Relaxed structures: I-42d ZnSiAs2(110) on Ia-3 Gd2O3(110)

4 cells of ZnSiAs2(110) on 2 of Gd2O3(110), with [001] along [001]; the film is strained by −1.7% and −4.2% in the plane and +1.5% along its normal. The learned potential PET-MAD placed the film on the substrate, for up to three pairs of terminations. DFT then relaxed up to 6 Å on each side of the interface, with the rest of the substrate held and the rest of the film rigid, and the same atoms of each slab alone.

The interface (96 As, 80 Gd, 120 O, 48 Si and 48 Zn atoms), relaxed in r2SCAN+rVV10:
392
Lattice="6.1873 8.7502 0 -12.3746 8.7502 0 0 0 56" pbc="T T F"
O 0.876 4.303 7.241
O -2.218 13.053 7.241
O -8.52 11.083 7.307
O 0.761 11.083 7.307
Gd -8.03 8.959 7.44
Gd 1.25 8.959 7.44
O -2.565 5.975 7.472
O -6.801 7.079 7.52
O 2.48 7.079 7.52
O -5.659 14.725 7.472
Gd 1.564 2.264 7.615
Gd -4.621 6.597 7.63
Gd 4.66 6.597 7.63
Gd -1.53 11.014 7.615
O -0.645 2.017 7.812
Gd -1.237 4.229 7.777
O -10.089 8.773 7.841
O -0.808 8.773 7.841
O -3.738 10.767 7.812
Gd -4.33 12.979 7.777
Gd -7.53 5.41 8.934
Gd 1.751 5.41 8.934
O -3.969 7.934 9.148
O 5.312 7.934 9.148
O -5.194 5.288 9.211
Gd -1.749 7.345 9.225
O -7.052 9.601 9.223
O 2.229 9.601 9.223
O -8.288 14.038 9.211
Gd -4.843 16.096 9.225
Gd -7.906 11.785 9.316
Gd 1.375 11.785 9.316
O -2.598 3.417 9.446
O -5.691 12.168 9.446
Gd -1.718 1.28 9.547
O 2.132 3.162 9.515
O -0.466 5.474 9.46
Gd -4.812 10.03 9.547
O -0.961 11.912 9.515
O -3.559 14.224 9.46
O -7.184 6.539 10.939
O 2.097 6.539 10.939
O -10.02 8.64 10.859
O -0.739 8.64 10.859
Gd -4.848 6.729 10.985
Gd 4.433 6.729 10.985
O -0.471 2.337 11.117
O -3.565 11.087 11.117
Gd -1.538 4.38 11.198
Gd -7.742 8.751 11.21
Gd 1.539 8.751 11.21
Gd -4.632 13.13 11.198
O -2.618 6.421 11.258
O -5.712 15.171 11.258
Gd -10.624 10.786 11.424
Gd -1.343 10.786 11.424
O -8.28 10.966 11.433
O 1.001 10.966 11.433
O -5.444 8.827 11.516
O 3.837 8.827 11.516
Gd -10.634 7.519 12.798
Gd -1.353 7.519 12.798
O -2.605 3.268 12.87
O -5.177 5.64 12.882
O -5.699 12.018 12.87
O -8.271 14.39 12.882
Gd -1.353 1.368 13.036
O -0.489 5.318 12.964
Gd -7.54 5.743 13.036
Gd 1.741 5.743 13.036
Gd -4.447 10.118 13.036
O -3.582 14.069 12.964
O 2.083 3.5 13.107
O -1.01 12.25 13.107
O -8.425 7.937 13.189
O 0.856 7.937 13.189
O -11.519 9.571 13.202
O -2.238 9.571 13.202
Gd -4.835 3.418 13.273
Gd -7.928 12.169 13.273
O -5.331 8.743 14.611
O 3.95 8.743 14.611
Gd -1.741 4.512 14.693
O -2.355 6.801 14.705
Gd -4.835 13.262 14.693
O -5.448 15.552 14.705
O -8.542 10.623 14.836
O 0.739 10.623 14.836
Gd 1.547 2.188 14.93
Gd -4.641 6.563 14.93
Gd 4.641 6.563 14.93
Gd -1.547 10.938 14.93
O -0.739 2.502 15.024
O -3.833 11.252 15.024
O -3.95 4.383 15.249
O -6.926 6.324 15.155
O 2.355 6.324 15.155
Gd -7.54 8.613 15.168
Gd 1.741 8.613 15.168
O -7.043 13.133 15.249
Gd -1.353 0.957 16.587
Gd -4.447 9.707 16.587
O 2.238 3.554 16.658
O -0.856 5.189 16.671
O -0.856 12.304 16.658
O -3.95 13.939 16.671
Gd -1.741 7.382 16.824
O -11.365 9.626 16.753
O -2.084 9.626 16.753
Gd -7.928 11.757 16.824
Gd 1.353 11.757 16.824
Gd -4.835 16.132 16.824
O -8.792 7.807 16.896
O 0.489 7.807 16.896
O -4.104 7.485 16.978
O 5.177 7.485 16.978
O -6.676 9.857 16.991
O 2.605 9.857 16.991
Gd -7.928 5.606 17.062
Gd 1.353 5.606 17.062
O -3.833 4.3 18.4
O -6.926 13.05 18.4
O -1.01 2.14 18.494
Gd 1.353 2.325 18.481
O -4.104 10.891 18.494
Gd -1.741 11.075 18.481
O -6.676 6.7 18.625
O 2.605 6.7 18.625
Gd -1.547 4.375 18.719
Gd -7.734 8.75 18.719
Gd 1.547 8.75 18.719
Gd -4.641 13.125 18.719
O -8.792 10.8 18.813
O 0.489 10.8 18.813
O -2.084 6.61 18.944
O -5.177 15.36 18.944
O 0.739 4.45 19.038
Gd -4.447 6.426 18.957
O -2.355 13.201 19.038
Gd -7.54 15.176 18.957
O 0.466 7.651 20.444
Gd -7.533 11.89 20.441
Gd 1.718 11.888 20.42
O -8.803 7.68 20.493
O -11.357 9.996 20.459
O -2.073 10.044 20.486
Gd -1.369 1.339 20.567
Gd -7.542 5.741 20.609
Gd 1.719 5.749 20.61
O -6.688 9.695 20.57
O 2.586 9.685 20.572
Gd -4.454 10.12 20.611
O -2.225 3.549 20.735
O -5.353 5.211 20.723
O -4.096 7.883 20.662
O 5.174 7.87 20.657
O -5.282 12.333 20.743
Gd -1.765 7.804 20.834
O -8.434 13.975 20.761
Gd -4.872 16.541 20.857
O 0.811 4.365 22.235
O -2.251 13.09 22.21
Gd -8.003 8.893 22.28
Gd 1.294 8.885 22.314
O -8.637 11.082 22.257
O 0.659 11.096 22.281
O -2.344 6.26 22.441
Gd -4.684 6.531 22.525
Gd 4.537 6.549 22.491
Gd -1.571 10.916 22.527
O -5.536 15.027 22.488
Gd 1.515 2.158 22.57
O 2.282 6.903 22.576
O -6.934 6.971 22.58
O -0.721 1.751 22.688
Gd -1.426 4.214 22.681
O -0.928 8.698 22.835
O -3.762 10.544 22.759
Gd -4.53 12.953 22.779
O -10.203 8.681 22.889
O -6.015 11.618 23.572
O -5.426 4.921 23.694
O -8.536 13.784 23.773
O -2.783 3.127 23.858
Gd 1.73 5.29 24.13
Gd -7.542 5.373 24.088
Gd -1.846 7.41 24.354
O -3.99 7.838 24.386
O 2.133 9.52 24.374
Gd 4.287 9.94 24.427
Gd 1.341 11.741 24.417
Gd -8.008 11.829 24.429
Gd -4.855 16.044 24.396
Gd -4.978 9.881 24.463
O 2.075 3.122 24.56
O -3.618 14.276 24.562
O 5.24 7.755 24.815
O -7.278 9.542 24.753
O -1.082 11.915 24.815
O -0.704 5.468 24.886
Si 4.881 6.976 26.3
Si -7.588 8.957 26.298
As -0.661 9.145 26.306
Si -1.36 11.281 26.338
As -6.606 13.645 26.255
As -0.612 2.596 26.449
As -3.548 4.839 26.407
Si -1.2 4.769 26.353
As -6.805 6.874 26.391
As 2.559 6.902 26.442
Zn -4.464 7.073 26.383
As -9.887 9.094 26.446
Zn 1.695 9.119 26.366
Zn 1.727 2.638 26.472
As -3.653 11.366 26.502
Zn -4.238 13.69 26.461
As -6.775 10.298 28.148
As -0.501 12.462 28.229
As -0.499 5.938 28.282
As 5.633 8.104 28.262
Zn -7.324 12.653 28.332
Si -4.356 3.837 28.37
As 2.627 3.795 28.419
Si 1.813 5.971 28.437
Si -10.614 8.156 28.445
As -3.624 8.171 28.415
Zn -1.222 8.219 28.44
Si -4.461 10.334 28.432
As 2.539 10.352 28.363
Zn -1.265 1.621 28.514
Zn -7.37 5.986 28.517
As -3.568 14.754 28.509
As -3.654 4.871 30.35
Zn -7.45 9.338 30.321
As -3.655 11.434 30.341
Zn -1.253 11.495 30.347
Si 1.848 2.714 30.376
Zn -1.263 4.94 30.363
Si -4.346 7.082 30.383
As 2.542 7.083 30.358
Zn 4.927 7.103 30.367
As -9.84 9.257 30.355
Si 1.82 9.289 30.363
Si -4.367 13.637 30.404
As -0.475 2.688 30.485
As -6.653 7.079 30.495
As -0.49 9.236 30.474
As -6.677 13.589 30.455
As 2.598 3.743 32.347
As -3.589 8.118 32.347
As 2.598 10.305 32.347
As -3.589 14.68 32.347
Si -1.275 1.616 32.4
Zn -4.352 3.812 32.392
Si -7.462 5.991 32.4
As -0.545 5.983 32.45
Zn 1.836 5.999 32.392
Zn -10.539 8.187 32.392
Si -1.275 8.178 32.4
As 5.642 8.171 32.45
As -6.732 10.358 32.45
Zn -4.352 10.374 32.392
As -0.545 12.546 32.45
Si -7.462 12.553 32.4
As -0.542 2.7 34.351
Zn 1.837 2.718 34.409
Si -1.271 4.896 34.403
As -6.73 7.076 34.351
Zn -4.35 7.093 34.409
Si 4.916 7.084 34.403
Si -7.458 9.271 34.403
As -0.542 9.263 34.351
Zn 1.837 9.281 34.409
Si -1.271 11.459 34.403
As -6.73 13.638 34.351
Zn -4.35 13.656 34.409
As -3.588 4.836 34.455
As 2.6 7.024 34.455
As -9.775 9.211 34.455
As -3.588 11.399 34.455
Zn -1.258 1.624 36.407
Si -4.368 3.803 36.414
As -0.496 5.93 36.361
Zn -7.445 5.999 36.407
Si 1.819 5.991 36.414
As 5.692 8.118 36.361
Si -10.556 8.178 36.414
Zn -1.258 8.187 36.407
As -6.683 10.305 36.361
Si -4.368 10.366 36.414
As -0.496 12.493 36.361
Zn -7.445 12.562 36.407
As 2.549 3.795 36.464
As -3.639 8.171 36.464
As 2.549 10.358 36.464
As -3.639 14.733 36.464
Si 1.823 2.709 38.417
As -3.636 4.888 38.365
Zn -1.257 4.906 38.423
Si -4.365 7.084 38.417
As 2.551 7.076 38.365
Zn 4.931 7.093 38.423
As -9.823 9.263 38.365
Zn -7.444 9.281 38.423
Si 1.823 9.271 38.417
As -3.636 11.451 38.365
Zn -1.257 11.468 38.423
Si -4.365 13.646 38.417
As -0.494 2.649 38.469
As -6.681 7.024 38.469
As -0.494 9.211 38.469
As -6.681 13.587 38.469
Si -1.275 1.616 40.428
As 2.598 3.743 40.375
Zn -4.352 3.812 40.421
Si -7.462 5.991 40.428
Zn 1.836 5.999 40.421
As -3.589 8.118 40.375
Zn -10.539 8.187 40.421
Si -1.275 8.178 40.428
As 2.598 10.305 40.375
Zn -4.352 10.374 40.421
Si -7.462 12.553 40.428
As -3.589 14.68 40.375
As -0.545 5.983 40.478
As 5.642 8.171 40.478
As -6.732 10.358 40.478
As -0.545 12.546 40.478
As -0.542 2.7 42.379
Zn 1.837 2.718 42.437
Si -1.271 4.896 42.431
As -6.73 7.076 42.379
Zn -4.35 7.093 42.437
Si 4.916 7.084 42.431
Si -7.458 9.271 42.431
As -0.542 9.263 42.379
Zn 1.837 9.281 42.437
Si -1.271 11.459 42.431
As -6.73 13.638 42.379
Zn -4.35 13.656 42.437
As -3.588 4.836 42.483
As 2.6 7.024 42.483
As -9.775 9.211 42.483
As -3.588 11.399 42.483
Zn -1.284 1.624 44.405
Si -4.353 3.788 44.421
As -0.488 5.93 44.415
Zn -7.471 5.999 44.405
Si 1.834 5.975 44.421
As 5.699 8.117 44.415
Si -10.54 8.163 44.421
Zn -1.284 8.187 44.405
As -6.676 10.305 44.415
Si -4.353 10.35 44.421
As -0.488 12.492 44.415
Zn -7.471 12.562 44.405
As 2.52 3.762 44.492
As -3.667 8.137 44.492
As 2.52 10.325 44.492
As -3.667 14.7 44.492
As -3.613 4.89 46.348
As 2.575 7.077 46.348
As -9.8 9.265 46.348
As -3.613 11.452 46.348
As -0.561 2.669 46.486
Si 1.772 2.694 46.477
As -6.749 7.044 46.486
Si -4.416 7.069 46.477
As -0.561 9.232 46.486
Si 1.772 9.257 46.477
As -6.749 13.607 46.486
Si -4.415 13.632 46.477
Zn -1.217 5.006 46.603
Zn 4.971 7.194 46.603
Zn -7.404 9.382 46.603
Zn -1.217 11.569 46.603
Si -1.441 1.143 48.019
Zn -4.616 3.533 48.018
Si -7.628 5.518 48.019
Zn 1.571 5.72 48.018
Si -1.441 7.706 48.019
Zn -10.803 7.908 48.018
Zn -4.616 10.095 48.018
Si -7.628 12.081 48.019
As 2.504 3.541 48.547
As -3.684 7.916 48.547
As 2.504 10.104 48.547
As -3.684 14.479 48.547
As -0.625 5.827 48.9
As 5.563 8.014 48.9
As -6.812 10.202 48.9
As -0.625 12.389 48.9

The strained slab of I-42d ZnSiAs2(110) alone (96 As, 48 Si and 48 Zn atoms), relaxed in r2SCAN+rVV10:
192
Lattice="6.1873 8.7502 0 -12.3746 8.7502 0 0 0 36" pbc="T T F"
As -0.619 2.547 6.481
As -6.807 6.922 6.481
As -0.62 9.11 6.481
As -6.806 13.484 6.48
As -3.675 4.599 6.874
As 2.513 6.787 6.874
As -9.862 8.973 6.873
As -3.676 11.161 6.873
Zn 1.57 2.401 7.394
Si -1.428 4.407 7.41
Zn -4.618 6.776 7.394
Si -7.615 8.783 7.41
Zn 1.569 8.964 7.393
Si -1.428 10.97 7.409
Zn -4.618 13.339 7.393
Si -7.614 15.345 7.409
Zn -1.223 1.74 8.794
Zn -7.411 6.115 8.793
Zn -1.224 8.303 8.794
Zn -7.41 12.678 8.793
Si -4.412 3.77 8.939
As -0.557 5.958 8.912
Si 1.776 5.958 8.939
Si -10.599 8.145 8.938
As 5.63 8.146 8.912
As -6.744 10.333 8.912
Si -4.412 10.333 8.938
As -0.557 12.521 8.912
As 2.57 3.775 9.064
As -3.618 8.151 9.064
As 2.569 10.338 9.064
As -3.618 14.713 9.063
As -3.67 4.84 10.91
As 2.517 7.028 10.91
As -9.858 9.215 10.91
As -3.67 11.402 10.91
As -0.488 2.632 10.995
Si 1.836 2.678 10.997
Zn -1.284 4.898 11
As -6.675 7.008 10.995
Si -4.351 7.053 10.997
Zn 4.904 7.086 11
As -0.488 9.195 10.995
Si 1.836 9.241 10.997
Zn -7.471 9.274 11
Zn -1.284 11.461 11
As -6.675 13.57 10.995
Si -4.351 13.616 10.997
As 2.6 3.732 12.932
As -3.587 8.107 12.932
As 2.6 10.295 12.932
As -3.587 14.67 12.932
Si -1.272 1.605 12.985
Zn -4.349 3.802 12.978
Si -7.46 5.98 12.985
As -0.543 5.973 13.035
Zn 1.838 5.989 12.978
Zn -10.537 8.177 12.978
Si -1.272 8.168 12.985
As 5.645 8.16 13.035
As -6.73 10.348 13.035
Zn -4.349 10.364 12.978
Si -7.46 12.543 12.985
As -0.543 12.535 13.035
As -0.54 2.69 14.936
As -6.727 7.065 14.936
As -0.54 9.253 14.936
As -6.727 13.628 14.936
Zn 1.839 2.708 14.995
As -3.585 4.826 15.04
Si -1.269 4.886 14.988
As 2.602 7.014 15.04
Zn -4.348 7.083 14.995
Si 4.919 7.073 14.988
As -9.773 9.201 15.04
Si -7.456 9.261 14.988
Zn 1.839 9.27 14.995
As -3.585 11.389 15.04
Si -1.269 11.448 14.988
Zn -4.348 13.646 14.995
As -0.493 5.92 16.946
As 5.694 8.107 16.946
As -6.681 10.295 16.946
As -0.493 12.482 16.946
Zn -1.256 1.614 16.992
Si -4.366 3.793 16.999
As 2.551 3.785 17.049
Zn -7.443 5.989 16.992
Si 1.821 5.98 16.999
Si -10.553 8.168 16.999
As -3.636 8.16 17.049
Zn -1.255 8.177 16.992
As 2.551 10.348 17.049
Si -4.366 10.355 16.999
Zn -7.443 12.552 16.992
As -3.636 14.723 17.049
Si 1.825 2.698 19.003
As -3.634 4.878 18.95
Zn -1.254 4.895 19.009
Si -4.362 7.073 19.003
As 2.554 7.065 18.95
Zn 4.933 7.083 19.009
As -9.821 9.253 18.95
Zn -7.442 9.27 19.009
Si 1.825 9.261 19.003
As -3.634 11.44 18.95
Zn -1.254 11.458 19.009
Si -4.362 13.636 19.003
As -0.492 2.639 19.054
As -6.679 7.014 19.054
As -0.492 9.201 19.054
As -6.679 13.576 19.054
Si -1.272 1.605 21.013
As 2.6 3.732 20.96
Zn -4.349 3.802 21.006
Si -7.46 5.98 21.013
Zn 1.838 5.989 21.006
As -3.587 8.107 20.96
Zn -10.537 8.177 21.006
Si -1.272 8.168 21.013
As 2.6 10.295 20.96
Zn -4.349 10.364 21.006
Si -7.46 12.543 21.013
As -3.587 14.67 20.96
As -0.543 5.973 21.063
As 5.645 8.16 21.063
As -6.73 10.348 21.063
As -0.543 12.535 21.063
As -0.54 2.69 22.964
Zn 1.839 2.708 23.023
Si -1.269 4.886 23.017
As -6.727 7.065 22.964
Zn -4.348 7.083 23.023
Si 4.919 7.073 23.017
Si -7.456 9.261 23.017
As -0.54 9.253 22.964
Zn 1.839 9.27 23.023
Si -1.269 11.448 23.017
As -6.727 13.628 22.964
Zn -4.348 13.646 23.023
As -3.585 4.826 23.068
As 2.602 7.014 23.068
As -9.773 9.201 23.068
As -3.585 11.389 23.068
Zn -1.282 1.614 24.99
Si -4.351 3.777 25.006
As -0.486 5.919 25
Zn -7.469 5.989 24.99
Si 1.837 5.965 25.006
As 5.701 8.107 25
Si -10.538 8.152 25.006
Zn -1.282 8.176 24.99
As -6.673 10.294 25
Si -4.351 10.34 25.006
As -0.486 12.482 25
Zn -7.469 12.551 24.99
As 2.522 3.752 25.078
As -3.665 8.127 25.078
As 2.522 10.314 25.078
As -3.665 14.689 25.078
As -3.61 4.879 26.933
As 2.577 7.067 26.933
As -9.798 9.254 26.933
As -3.61 11.442 26.933
As -0.559 2.659 27.072
Si 1.774 2.684 27.062
As -6.746 7.034 27.072
Si -4.413 7.059 27.062
As -0.559 9.222 27.072
Si 1.774 9.246 27.062
As -6.746 13.597 27.072
Si -4.413 13.621 27.062
Zn -1.214 4.996 27.189
Zn 4.973 7.184 27.189
Zn -7.402 9.371 27.189
Zn -1.214 11.559 27.189
Si -1.438 1.133 28.604
Zn -4.614 3.522 28.604
Si -7.626 5.508 28.604
Zn 1.574 5.71 28.604
Si -1.438 7.696 28.604
Zn -10.801 7.897 28.604
Zn -4.614 10.085 28.604
Si -7.626 12.071 28.604
As -3.681 7.906 29.132
As 2.506 10.094 29.132
As -9.869 12.281 29.132
As -3.681 14.469 29.132
As -0.622 5.816 29.486
As 5.565 8.004 29.486
As -6.81 10.191 29.486
As -0.622 12.379 29.486
